Relaxed structures from a DFT study of the reaction AsCl3(g) → AsCl2* + Cl* (dissociative adsorption; the two halves go to opposite ends of two neighbouring dimers) at whichever two nearby dimer atoms give the lowest path (bare Si and bare Si) on clean Si(001)-2×1

They can include metastable forms and reference structures, such as a clean host or a free molecule. Learned potentials proposed many of the starting structures, and made any amorphous part.

A slab (AsCl3H32Si112), relaxed in r2SCAN+rVV10 with the first 64 atoms held:
148
Lattice="15.3748 0 0 0 15.3748 0 0 0 27.5" pbc="T T F"
H 1.922 0.789 6
H 5.766 0.789 6
H 9.609 0.789 6
H 13.453 0.789 6
H 1.922 3.055 6
H 5.766 3.055 6
H 9.609 3.055 6
H 13.453 3.055 6
H 1.922 4.633 6
H 5.766 4.633 6
H 9.609 4.633 6
H 13.453 4.633 6
H 1.922 6.899 6
H 5.766 6.899 6
H 9.609 6.899 6
H 13.453 6.899 6
H 1.922 8.476 6
H 5.766 8.476 6
H 9.609 8.476 6
H 13.453 8.476 6
H 1.922 10.742 6
H 5.766 10.742 6
H 9.609 10.742 6
H 13.453 10.742 6
H 1.922 12.32 6
H 5.766 12.32 6
H 9.609 12.32 6
H 13.453 12.32 6
H 1.922 14.586 6
H 5.766 14.586 6
H 9.609 14.586 6
H 13.453 14.586 6
Si 1.922 1.922 6.968
Si 5.766 1.922 6.968
Si 9.609 1.922 6.968
Si 13.453 1.922 6.968
Si 1.922 5.766 6.968
Si 5.766 5.766 6.968
Si 9.609 5.766 6.968
Si 13.453 5.766 6.968
Si 1.922 9.609 6.968
Si 5.766 9.609 6.968
Si 9.609 9.609 6.968
Si 13.453 9.609 6.968
Si 1.922 13.453 6.968
Si 5.766 13.453 6.968
Si 9.609 13.453 6.968
Si 13.453 13.453 6.968
Si 0 1.922 8.327
Si 3.844 1.922 8.327
Si 7.687 1.922 8.327
Si 11.531 1.922 8.327
Si 0 5.766 8.327
Si 3.844 5.766 8.327
Si 7.687 5.766 8.327
Si 11.531 5.766 8.327
Si 0 9.609 8.327
Si 3.844 9.609 8.327
Si 7.687 9.609 8.327
Si 11.531 9.609 8.327
Si 0 13.453 8.327
Si 3.844 13.453 8.327
Si 7.687 13.453 8.327
Si 11.531 13.453 8.327
Si 7.628 0 9.683
Si 11.554 0.002 9.682
Si 3.902 3.844 9.678
Si 7.657 3.846 9.677
Si 11.585 3.846 9.682
Si 15.359 3.844 9.678
Si 3.857 7.69 9.683
Si 7.627 7.685 9.689
Si 11.541 7.681 9.697
Si 15.313 7.69 9.677
Si 3.909 11.532 9.683
Si 7.682 11.534 9.695
Si 11.592 11.531 9.689
Si 15.355 11.531 9.691
Si 3.862 15.372 9.68
Si 15.321 15.371 9.673
Si 1.949 3.845 10.938
Si 9.618 3.862 10.931
Si 1.889 7.692 10.939
Si 1.954 11.528 10.941
Si 1.896 15.369 10.936
Si 9.586 15.368 10.943
Si 9.57 7.684 10.972
Si 9.648 11.527 10.969
Si 5.784 3.848 11.136
Si 13.481 3.85 11.127
Si 5.732 7.699 11.136
Si 13.434 7.699 11.135
Si 5.796 11.533 11.141
Si 5.736 15.366 11.134
Si 13.44 15.358 11.124
Si 13.477 11.524 11.154
Si 9.588 1.94 12.233
Si 1.923 1.917 12.255
Si 9.602 5.74 12.303
Si 1.919 5.769 12.261
Si 1.921 9.61 12.274
Si 9.634 9.605 12.297
Si 1.923 13.451 12.266
Si 9.623 13.466 12.298
Si 5.743 1.916 12.529
Si 13.502 1.912 12.504
Si 5.739 5.776 12.535
Si 13.483 5.773 12.528
Si 5.771 9.616 12.553
Si 13.441 9.604 12.572
Si 5.771 13.453 12.554
Si 13.457 13.453 12.557
Si 11.458 1.923 13.689
Si 11.453 5.811 13.748
Si 0.122 1.81 13.796
Si 7.77 1.8 13.766
Si 3.728 2.028 13.796
Si 3.725 5.662 13.798
Si 0.115 5.875 13.801
Si 7.736 5.92 13.822
Si 0.103 9.497 13.809
Si 7.799 9.517 13.803
Si 11.41 9.649 13.827
Si 3.741 9.718 13.805
Si 3.738 13.345 13.803
Si 11.444 13.346 13.842
Si 0.112 13.558 13.804
Si 7.797 13.565 13.813
Si 0.991 3.843 14.535
Si 2.849 7.693 14.539
Si 0.99 11.525 14.541
Si 8.698 11.535 14.533
Si 2.846 15.372 14.534
Si 8.458 3.866 14.551
Si 10.543 15.363 14.611
Si 10.817 3.846 14.861
Si 10.754 7.688 14.983
Si 10.913 11.505 15.241
Si 0.622 0 15.266
Si 8.284 0.015 15.277
Si 3.22 3.843 15.262
Si 0.627 7.684 15.269
Si 8.333 7.713 15.255
Si 3.215 11.532 15.261
Cl 13.687 3.85 16.6
Cl 11.651 7.516 16.872
As 11.554 3.712 17.165
Cl 11.357 1.511 17.343

A slab (AsCl3H32Si112), relaxed in r2SCAN+rVV10 with the first 64 atoms held:
148
Lattice="15.3748 0 0 0 15.3748 0 0 0 27.5" pbc="T T F"
H 1.922 0.789 6
H 5.766 0.789 6
H 9.609 0.789 6
H 13.453 0.789 6
H 1.922 3.055 6
H 5.766 3.055 6
H 9.609 3.055 6
H 13.453 3.055 6
H 1.922 4.633 6
H 5.766 4.633 6
H 9.609 4.633 6
H 13.453 4.633 6
H 1.922 6.899 6
H 5.766 6.899 6
H 9.609 6.899 6
H 13.453 6.899 6
H 1.922 8.476 6
H 5.766 8.476 6
H 9.609 8.476 6
H 13.453 8.476 6
H 1.922 10.742 6
H 5.766 10.742 6
H 9.609 10.742 6
H 13.453 10.742 6
H 1.922 12.32 6
H 5.766 12.32 6
H 9.609 12.32 6
H 13.453 12.32 6
H 1.922 14.586 6
H 5.766 14.586 6
H 9.609 14.586 6
H 13.453 14.586 6
Si 1.922 1.922 6.968
Si 5.766 1.922 6.968
Si 9.609 1.922 6.968
Si 13.453 1.922 6.968
Si 1.922 5.766 6.968
Si 5.766 5.766 6.968
Si 9.609 5.766 6.968
Si 13.453 5.766 6.968
Si 1.922 9.609 6.968
Si 5.766 9.609 6.968
Si 9.609 9.609 6.968
Si 13.453 9.609 6.968
Si 1.922 13.453 6.968
Si 5.766 13.453 6.968
Si 9.609 13.453 6.968
Si 13.453 13.453 6.968
Si 0 1.922 8.327
Si 3.844 1.922 8.327
Si 7.687 1.922 8.327
Si 11.531 1.922 8.327
Si 0 5.766 8.327
Si 3.844 5.766 8.327
Si 7.687 5.766 8.327
Si 11.531 5.766 8.327
Si 0 9.609 8.327
Si 3.844 9.609 8.327
Si 7.687 9.609 8.327
Si 11.531 9.609 8.327
Si 0 13.453 8.327
Si 3.844 13.453 8.327
Si 7.687 13.453 8.327
Si 11.531 13.453 8.327
Si 7.629 -0.001 9.685
Si 3.899 3.842 9.677
Si 7.656 3.847 9.679
Si 11.575 3.846 9.688
Si 15.357 3.843 9.68
Si 3.862 7.688 9.683
Si 7.635 7.686 9.687
Si 11.553 7.687 9.685
Si 15.316 7.689 9.678
Si 3.904 11.533 9.679
Si 7.683 11.533 9.695
Si 11.591 11.531 9.69
Si 15.354 11.532 9.69
Si 3.864 15.373 9.684
Si 11.55 15.373 9.683
Si 15.319 15.37 9.676
Si 1.948 3.841 10.939
Si 9.609 3.861 10.947
Si 1.894 7.69 10.938
Si 1.952 11.531 10.941
Si 1.896 15.37 10.938
Si 9.585 15.372 10.946
Si 9.591 7.687 10.953
Si 9.647 11.534 10.974
Si 5.778 3.836 11.134
Si 13.476 3.843 11.126
Si 5.741 7.688 11.136
Si 13.435 7.694 11.136
Si 5.791 11.541 11.132
Si 5.739 15.373 11.143
Si 13.435 15.359 11.127
Si 13.477 11.531 11.152
Si 9.558 1.934 12.241
Si 1.922 1.916 12.262
Si 1.919 5.767 12.259
Si 9.601 5.772 12.287
Si 1.919 9.61 12.268
Si 9.645 9.598 12.285
Si 1.924 13.452 12.268
Si 9.619 13.468 12.306
Si 13.484 1.91 12.512
Si 5.736 5.76 12.533
Si 13.477 5.763 12.528
Si 5.743 9.619 12.53
Si 5.76 1.919 12.55
Si 13.451 9.608 12.561
Si 5.769 13.453 12.555
Si 13.452 13.456 12.565
Si 11.427 1.921 13.683
Si 0.113 1.807 13.795
Si 7.791 1.825 13.789
Si 3.732 2.031 13.801
Si 3.722 5.653 13.801
Si 7.757 5.771 13.778
Si 11.444 5.765 13.751
Si 0.113 5.871 13.794
Si 0.107 9.498 13.807
Si 7.774 9.585 13.761
Si 3.731 9.721 13.806
Si 11.425 9.668 13.819
Si 3.738 13.349 13.805
Si 0.111 13.561 13.807
Si 7.79 13.576 13.825
Si 11.435 13.359 13.853
Si 2.849 0.003 14.538
Si 0.981 3.838 14.537
Si 2.847 7.688 14.533
Si 0.991 11.529 14.54
Si 8.715 11.568 14.545
Si 10.515 15.369 14.628
Si 8.38 3.81 14.886
Si 10.763 3.818 14.888
Si 8.436 7.685 14.946
Si 10.838 7.685 14.957
Si 0.624 0.003 15.268
Si 8.254 0.021 15.284
Si 3.207 3.841 15.268
Si 0.625 7.68 15.262
Si 3.216 11.536 15.265
Si 10.926 11.509 15.251
Cl 13.736 3.859 16.583
Cl 11.582 7.542 16.902
As 11.607 3.641 17.149
Cl 11.469 1.427 17.28

A slab (AsCl3H32Si112), relaxed in r2SCAN+rVV10 with the first 64 atoms held:
148
Lattice="15.3748 0 0 0 15.3748 0 0 0 27.5" pbc="T T F"
H 1.922 0.789 6
H 5.766 0.789 6
H 9.609 0.789 6
H 13.453 0.789 6
H 1.922 3.055 6
H 5.766 3.055 6
H 9.609 3.055 6
H 13.453 3.055 6
H 1.922 4.633 6
H 5.766 4.633 6
H 9.609 4.633 6
H 13.453 4.633 6
H 1.922 6.899 6
H 5.766 6.899 6
H 9.609 6.899 6
H 13.453 6.899 6
H 1.922 8.476 6
H 5.766 8.476 6
H 9.609 8.476 6
H 13.453 8.476 6
H 1.922 10.742 6
H 5.766 10.742 6
H 9.609 10.742 6
H 13.453 10.742 6
H 1.922 12.32 6
H 5.766 12.32 6
H 9.609 12.32 6
H 13.453 12.32 6
H 1.922 14.586 6
H 5.766 14.586 6
H 9.609 14.586 6
H 13.453 14.586 6
Si 1.922 1.922 6.968
Si 5.766 1.922 6.968
Si 9.609 1.922 6.968
Si 13.453 1.922 6.968
Si 1.922 5.766 6.968
Si 5.766 5.766 6.968
Si 9.609 5.766 6.968
Si 13.453 5.766 6.968
Si 1.922 9.609 6.968
Si 5.766 9.609 6.968
Si 9.609 9.609 6.968
Si 13.453 9.609 6.968
Si 1.922 13.453 6.968
Si 5.766 13.453 6.968
Si 9.609 13.453 6.968
Si 13.453 13.453 6.968
Si 0 1.922 8.327
Si 3.844 1.922 8.327
Si 7.687 1.922 8.327
Si 11.531 1.922 8.327
Si 0 5.766 8.327
Si 3.844 5.766 8.327
Si 7.687 5.766 8.327
Si 11.531 5.766 8.327
Si 0 9.609 8.327
Si 3.844 9.609 8.327
Si 7.687 9.609 8.327
Si 11.531 9.609 8.327
Si 0 13.453 8.327
Si 3.844 13.453 8.327
Si 7.687 13.453 8.327
Si 11.531 13.453 8.327
Si 3.864 0 9.69
Si 7.626 0 9.689
Si 11.537 0.003 9.695
Si 15.31 0.001 9.682
Si 3.897 3.839 9.673
Si 7.665 3.845 9.682
Si 11.59 3.844 9.684
Si 15.356 3.841 9.68
Si 3.859 7.688 9.679
Si 7.633 7.69 9.681
Si 11.561 7.689 9.678
Si 15.317 7.688 9.678
Si 3.905 11.534 9.677
Si 7.678 11.525 9.697
Si 11.591 11.528 9.689
Si 15.362 11.534 9.683
Si 1.947 3.839 10.936
Si 9.632 3.835 10.943
Si 1.894 7.689 10.938
Si 9.599 7.705 10.931
Si 1.954 11.537 10.939
Si 1.89 15.372 10.94
Si 9.648 11.527 10.973
Si 9.571 15.37 10.968
Si 13.423 0.003 11.141
Si 5.778 3.827 11.123
Si 13.483 3.836 11.135
Si 5.737 7.693 11.126
Si 13.435 7.692 11.137
Si 5.784 11.544 11.134
Si 13.487 11.543 11.137
Si 5.742 15.368 11.153
Si 9.627 5.783 12.233
Si 1.92 1.92 12.265
Si 9.596 1.933 12.298
Si 1.92 5.761 12.256
Si 1.925 9.614 12.26
Si 9.616 9.582 12.304
Si 9.585 13.448 12.297
Si 1.923 13.454 12.275
Si 5.717 5.755 12.501
Si 13.476 5.762 12.53
Si 5.735 9.618 12.526
Si 13.481 9.619 12.538
Si 5.761 1.922 12.557
Si 13.448 1.922 12.555
Si 5.778 13.449 12.571
Si 13.449 13.46 12.552
Si 7.759 5.765 13.69
Si 7.763 9.655 13.747
Si 0.107 1.814 13.802
Si 7.774 1.812 13.843
Si 3.731 2.027 13.802
Si 11.42 2.036 13.813
Si 11.446 5.646 13.764
Si 3.723 5.654 13.793
Si 0.116 5.873 13.8
Si 0.122 9.505 13.8
Si 3.729 9.721 13.8
Si 11.483 9.764 13.824
Si 3.742 13.342 13.809
Si 11.42 13.365 13.802
Si 7.809 13.493 13.826
Si 0.103 13.562 13.806
Si 10.518 0.007 14.532
Si 0.998 3.842 14.534
Si 2.86 7.688 14.533
Si 10.751 7.711 14.546
Si 0.997 11.537 14.538
Si 2.854 15.37 14.54
Si 8.673 3.829 14.611
Si 8.395 7.69 14.861
Si 8.462 11.532 14.982
Si 10.883 11.56 15.249
Si 8.304 15.347 15.244
Si 0.63 0.002 15.262
Si 3.223 3.845 15.263
Si 10.932 3.861 15.276
Si 0.633 7.688 15.263
Si 3.218 11.529 15.269
Cl 5.527 7.693 16.602
Cl 7.569 11.36 16.873
As 7.661 7.562 17.166
Cl 7.867 5.362 17.354

A slab (AsCl3H32Si112), relaxed in r2SCAN+rVV10 with the first 64 atoms held:
148
Lattice="15.3748 0 0 0 15.3748 0 0 0 27.5" pbc="T T F"
H 1.922 0.789 6
H 5.766 0.789 6
H 9.609 0.789 6
H 13.453 0.789 6
H 1.922 3.055 6
H 5.766 3.055 6
H 9.609 3.055 6
H 13.453 3.055 6
H 1.922 4.633 6
H 5.766 4.633 6
H 9.609 4.633 6
H 13.453 4.633 6
H 1.922 6.899 6
H 5.766 6.899 6
H 9.609 6.899 6
H 13.453 6.899 6
H 1.922 8.476 6
H 5.766 8.476 6
H 9.609 8.476 6
H 13.453 8.476 6
H 1.922 10.742 6
H 5.766 10.742 6
H 9.609 10.742 6
H 13.453 10.742 6
H 1.922 12.32 6
H 5.766 12.32 6
H 9.609 12.32 6
H 13.453 12.32 6
H 1.922 14.586 6
H 5.766 14.586 6
H 9.609 14.586 6
H 13.453 14.586 6
Si 1.922 1.922 6.968
Si 5.766 1.922 6.968
Si 9.609 1.922 6.968
Si 13.453 1.922 6.968
Si 1.922 5.766 6.968
Si 5.766 5.766 6.968
Si 9.609 5.766 6.968
Si 13.453 5.766 6.968
Si 1.922 9.609 6.968
Si 5.766 9.609 6.968
Si 9.609 9.609 6.968
Si 13.453 9.609 6.968
Si 1.922 13.453 6.968
Si 5.766 13.453 6.968
Si 9.609 13.453 6.968
Si 13.453 13.453 6.968
Si 0 1.922 8.327
Si 3.844 1.922 8.327
Si 7.687 1.922 8.327
Si 11.531 1.922 8.327
Si 0 5.766 8.327
Si 3.844 5.766 8.327
Si 7.687 5.766 8.327
Si 11.531 5.766 8.327
Si 0 9.609 8.327
Si 3.844 9.609 8.327
Si 7.687 9.609 8.327
Si 11.531 9.609 8.327
Si 0 13.453 8.327
Si 3.844 13.453 8.327
Si 7.687 13.453 8.327
Si 11.531 13.453 8.327
Si 3.865 0.001 9.689
Si 7.628 0 9.69
Si 11.536 0.002 9.695
Si 15.314 0.002 9.679
Si 3.9 3.839 9.676
Si 7.669 3.842 9.684
Si 11.59 3.842 9.685
Si 15.354 3.842 9.684
Si 3.861 7.687 9.68
Si 7.643 7.69 9.687
Si 11.563 7.69 9.679
Si 15.319 7.686 9.677
Si 3.902 11.533 9.678
Si 7.666 11.53 9.685
Si 11.583 11.529 9.687
Si 15.357 11.532 9.683
Si 1.892 0 10.94
Si 1.948 3.839 10.937
Si 9.633 3.841 10.946
Si 1.895 7.685 10.939
Si 9.609 7.705 10.945
Si 1.949 11.534 10.939
Si 9.572 0.004 10.974
Si 9.628 11.531 10.953
Si 13.428 0.01 11.133
Si 5.784 3.828 11.128
Si 13.479 3.842 11.144
Si 5.742 7.687 11.126
Si 13.44 7.679 11.134
Si 5.784 11.538 11.136
Si 13.478 11.531 11.136
Si 5.742 0 11.152
Si 9.658 5.778 12.241
Si 1.921 1.92 12.267
Si 9.598 1.938 12.306
Si 1.922 5.759 12.261
Si 1.924 9.611 12.26
Si 9.617 9.615 12.286
Si 9.572 13.442 12.285
Si 1.924 13.454 12.268
Si 5.734 5.754 12.512
Si 5.741 9.607 12.528
Si 13.482 9.604 12.534
Si 13.474 13.462 12.53
Si 5.766 1.925 12.566
Si 13.45 1.922 12.557
Si 13.458 5.762 12.551
Si 5.767 13.452 12.561
Si 7.791 5.766 13.686
Si 7.774 9.61 13.749
Si 0.107 1.815 13.805
Si 3.733 2.032 13.807
Si 11.428 2.046 13.826
Si 3.73 5.653 13.794
Si 11.428 5.667 13.791
Si 0.112 5.871 13.8
Si 0.12 9.493 13.803
Si 11.459 9.614 13.777
Si 3.729 9.716 13.795
Si 3.736 13.344 13.805
Si 11.443 13.429 13.762
Si 7.793 13.513 13.819
Si 0.112 13.562 13.804
Si 7.783 1.827 13.855
Si 2.852 0 14.54
Si 10.503 0.037 14.544
Si 0.998 3.843 14.537
Si 2.862 7.684 14.537
Si 0.995 11.528 14.533
Si 8.7 3.838 14.63
Si 8.456 7.663 14.889
Si 10.841 7.653 14.888
Si 8.381 11.53 14.956
Si 10.782 11.528 14.951
Si 0.628 0.001 15.265
Si 3.222 3.848 15.269
Si 10.959 3.865 15.285
Si 0.635 7.681 15.27
Si 3.217 11.526 15.262
Si 8.292 15.352 15.254
Cl 5.483 7.696 16.582
Cl 7.634 11.385 16.9
As 7.613 7.49 17.15
Cl 7.763 5.278 17.289

A slab (AsCl3H32Si112), relaxed in r2SCAN+rVV10 with the first 64 atoms held:
148
Lattice="15.3748 0 0 0 15.3748 0 0 0 27.5" pbc="T T F"
H 1.922 0.789 6
H 5.766 0.789 6
H 9.609 0.789 6
H 13.453 0.789 6
H 1.922 3.055 6
H 5.766 3.055 6
H 9.609 3.055 6
H 13.453 3.055 6
H 1.922 4.633 6
H 5.766 4.633 6
H 9.609 4.633 6
H 13.453 4.633 6
H 1.922 6.899 6
H 5.766 6.899 6
H 9.609 6.899 6
H 13.453 6.899 6
H 1.922 8.476 6
H 5.766 8.476 6
H 9.609 8.476 6
H 13.453 8.476 6
H 1.922 10.742 6
H 5.766 10.742 6
H 9.609 10.742 6
H 13.453 10.742 6
H 1.922 12.32 6
H 5.766 12.32 6
H 9.609 12.32 6
H 13.453 12.32 6
H 1.922 14.586 6
H 5.766 14.586 6
H 9.609 14.586 6
H 13.453 14.586 6
Si 1.922 1.922 6.968
Si 5.766 1.922 6.968
Si 9.609 1.922 6.968
Si 13.453 1.922 6.968
Si 1.922 5.766 6.968
Si 5.766 5.766 6.968
Si 9.609 5.766 6.968
Si 13.453 5.766 6.968
Si 1.922 9.609 6.968
Si 5.766 9.609 6.968
Si 9.609 9.609 6.968
Si 13.453 9.609 6.968
Si 1.922 13.453 6.968
Si 5.766 13.453 6.968
Si 9.609 13.453 6.968
Si 13.453 13.453 6.968
Si 0 1.922 8.327
Si 3.844 1.922 8.327
Si 7.687 1.922 8.327
Si 11.531 1.922 8.327
Si 0 5.766 8.327
Si 3.844 5.766 8.327
Si 7.687 5.766 8.327
Si 11.531 5.766 8.327
Si 0 9.609 8.327
Si 3.844 9.609 8.327
Si 7.687 9.609 8.327
Si 11.531 9.609 8.327
Si 0 13.453 8.327
Si 3.844 13.453 8.327
Si 7.687 13.453 8.327
Si 11.531 13.453 8.327
Si 3.861 0 9.685
Si 7.622 0 9.682
Si 11.544 0 9.683
Si 15.308 0 9.679
Si 3.907 3.844 9.685
Si 7.671 3.843 9.686
Si 11.596 3.844 9.682
Si 15.36 3.843 9.684
Si 3.862 7.687 9.685
Si 7.624 7.687 9.683
Si 11.546 7.687 9.685
Si 15.311 7.687 9.681
Si 3.907 11.53 9.685
Si 7.67 11.531 9.686
Si 11.596 11.531 9.682
Si 15.36 11.532 9.684
Si 1.889 0 10.934
Si 9.576 0 10.941
Si 1.952 3.844 10.945
Si 9.641 3.844 10.94
Si 1.893 7.687 10.937
Si 9.577 7.687 10.943
Si 1.951 11.532 10.944
Si 9.641 11.531 10.939
Si 5.737 0 11.144
Si 13.421 0 11.136
Si 5.794 3.843 11.146
Si 13.484 3.845 11.139
Si 5.739 7.687 11.144
Si 13.424 7.687 11.138
Si 5.794 11.532 11.146
Si 13.484 11.53 11.139
Si 1.915 1.918 12.264
Si 9.609 1.923 12.267
Si 1.917 5.768 12.266
Si 9.612 5.764 12.27
Si 1.917 9.608 12.264
Si 9.612 9.611 12.269
Si 1.915 13.457 12.266
Si 9.609 13.452 12.268
Si 13.45 1.92 12.543
Si 13.462 5.767 12.545
Si 13.461 9.607 12.546
Si 13.45 13.454 12.542
Si 5.767 1.92 12.556
Si 5.77 5.766 12.556
Si 5.77 9.608 12.556
Si 5.766 13.454 12.556
Si 0.098 1.807 13.797
Si 7.798 1.813 13.809
Si 3.731 2.021 13.8
Si 11.427 2.031 13.8
Si 3.727 5.658 13.784
Si 11.436 5.653 13.796
Si 0.11 5.887 13.806
Si 7.799 5.87 13.81
Si 0.111 9.487 13.805
Si 7.799 9.502 13.81
Si 3.726 9.72 13.782
Si 11.435 9.723 13.796
Si 11.427 13.344 13.8
Si 3.731 13.354 13.801
Si 0.097 13.566 13.797
Si 7.797 13.559 13.809
Si 2.832 0 14.54
Si 10.552 0 14.537
Si 0.97 3.844 14.517
Si 8.686 3.842 14.543
Si 10.565 7.688 14.52
Si 0.971 11.529 14.516
Si 8.686 11.53 14.543
Si 2.901 7.689 14.644
Si 3.187 3.843 15.228
Si 3.187 11.533 15.231
Si 0.607 0 15.268
Si 10.913 3.845 15.264
Si 0.604 7.687 15.312
Si 8.352 7.686 15.251
Si 10.913 11.531 15.264
Si 8.329 15.373 15.265
As 4.151 7.699 16.948
Cl 5.515 9.357 17.238
Cl 5.491 6.026 17.263
Cl 3.028 7.721 18.796

A slab (AsCl3H32Si112), relaxed in r2SCAN+rVV10 with the first 64 atoms held:
148
Lattice="15.3748 0 0 0 15.3748 0 0 0 27.5" pbc="T T F"
H 1.922 0.789 6
H 5.766 0.789 6
H 9.609 0.789 6
H 13.453 0.789 6
H 1.922 3.055 6
H 5.766 3.055 6
H 9.609 3.055 6
H 13.453 3.055 6
H 1.922 4.633 6
H 5.766 4.633 6
H 9.609 4.633 6
H 13.453 4.633 6
H 1.922 6.899 6
H 5.766 6.899 6
H 9.609 6.899 6
H 13.453 6.899 6
H 1.922 8.476 6
H 5.766 8.476 6
H 9.609 8.476 6
H 13.453 8.476 6
H 1.922 10.742 6
H 5.766 10.742 6
H 9.609 10.742 6
H 13.453 10.742 6
H 1.922 12.32 6
H 5.766 12.32 6
H 9.609 12.32 6
H 13.453 12.32 6
H 1.922 14.586 6
H 5.766 14.586 6
H 9.609 14.586 6
H 13.453 14.586 6
Si 1.922 1.922 6.968
Si 5.766 1.922 6.968
Si 9.609 1.922 6.968
Si 13.453 1.922 6.968
Si 1.922 5.766 6.968
Si 5.766 5.766 6.968
Si 9.609 5.766 6.968
Si 13.453 5.766 6.968
Si 1.922 9.609 6.968
Si 5.766 9.609 6.968
Si 9.609 9.609 6.968
Si 13.453 9.609 6.968
Si 1.922 13.453 6.968
Si 5.766 13.453 6.968
Si 9.609 13.453 6.968
Si 13.453 13.453 6.968
Si 0 1.922 8.327
Si 3.844 1.922 8.327
Si 7.687 1.922 8.327
Si 11.531 1.922 8.327
Si 0 5.766 8.327
Si 3.844 5.766 8.327
Si 7.687 5.766 8.327
Si 11.531 5.766 8.327
Si 0 9.609 8.327
Si 3.844 9.609 8.327
Si 7.687 9.609 8.327
Si 11.531 9.609 8.327
Si 0 13.453 8.327
Si 3.844 13.453 8.327
Si 7.687 13.453 8.327
Si 11.531 13.453 8.327
Si 3.871 0 9.693
Si 7.631 0.001 9.691
Si 11.542 0.006 9.69
Si 15.316 0.002 9.68
Si 3.897 3.839 9.674
Si 7.672 3.842 9.686
Si 11.592 3.842 9.685
Si 15.353 3.842 9.686
Si 3.866 7.69 9.684
Si 7.638 7.689 9.682
Si 11.571 7.689 9.671
Si 15.323 7.686 9.677
Si 3.9 11.532 9.68
Si 7.657 11.53 9.685
Si 11.571 11.528 9.691
Si 15.354 11.532 9.684
Si 1.895 -0.001 10.941
Si 1.947 3.839 10.938
Si 9.638 3.841 10.949
Si 1.897 7.685 10.94
Si 9.612 7.69 10.918
Si 1.947 11.532 10.941
Si 9.581 0.017 10.967
Si 9.611 11.523 10.962
Si 13.427 0.014 11.134
Si 5.781 3.828 11.123
Si 13.477 3.844 11.146
Si 5.748 7.697 11.137
Si 13.442 7.678 11.132
Si 5.779 11.536 11.143
Si 13.468 11.532 11.133
Si 5.75 15.369 11.162
Si 9.665 5.779 12.231
Si 1.919 1.92 12.267
Si 9.598 1.941 12.316
Si 1.922 5.76 12.261
Si 1.92 9.609 12.264
Si 9.577 9.584 12.271
Si 1.922 13.454 12.269
Si 9.546 13.454 12.275
Si 5.729 5.753 12.504
Si 13.476 9.606 12.529
Si 13.471 13.461 12.528
Si 5.766 1.928 12.565
Si 13.446 1.923 12.562
Si 13.456 5.765 12.553
Si 5.759 9.615 12.555
Si 5.779 13.445 12.575
Si 7.79 5.763 13.658
Si 0.106 1.816 13.805
Si 3.732 2.03 13.805
Si 11.427 2.062 13.841
Si 3.731 5.656 13.794
Si 11.421 5.679 13.789
Si 0.112 5.872 13.8
Si 0.112 9.493 13.805
Si 11.439 9.575 13.757
Si 3.73 9.717 13.798
Si 7.79 9.667 13.805
Si 3.737 13.344 13.805
Si 7.807 13.454 13.844
Si 11.436 13.481 13.767
Si 0.108 13.563 13.805
Si 7.777 1.842 13.86
Si 10.451 0.072 14.55
Si 0.997 3.845 14.538
Si 2.86 7.686 14.537
Si 0.984 11.528 14.535
Si 10.425 11.53 14.535
Si 2.853 15.373 14.54
Si 8.693 3.855 14.65
Si 10.801 7.64 14.936
Si 8.406 7.656 14.875
Si 8.231 11.537 15.212
Si 8.249 15.344 15.236
Si 0.627 0.002 15.265
Si 3.223 3.848 15.265
Si 10.961 3.883 15.295
Si 0.632 7.68 15.27
Si 3.205 11.528 15.259
Cl 5.497 7.591 16.633
Cl 11.409 7.685 16.932
Cl 7.779 5.133 17.199
As 7.633 7.356 17.156
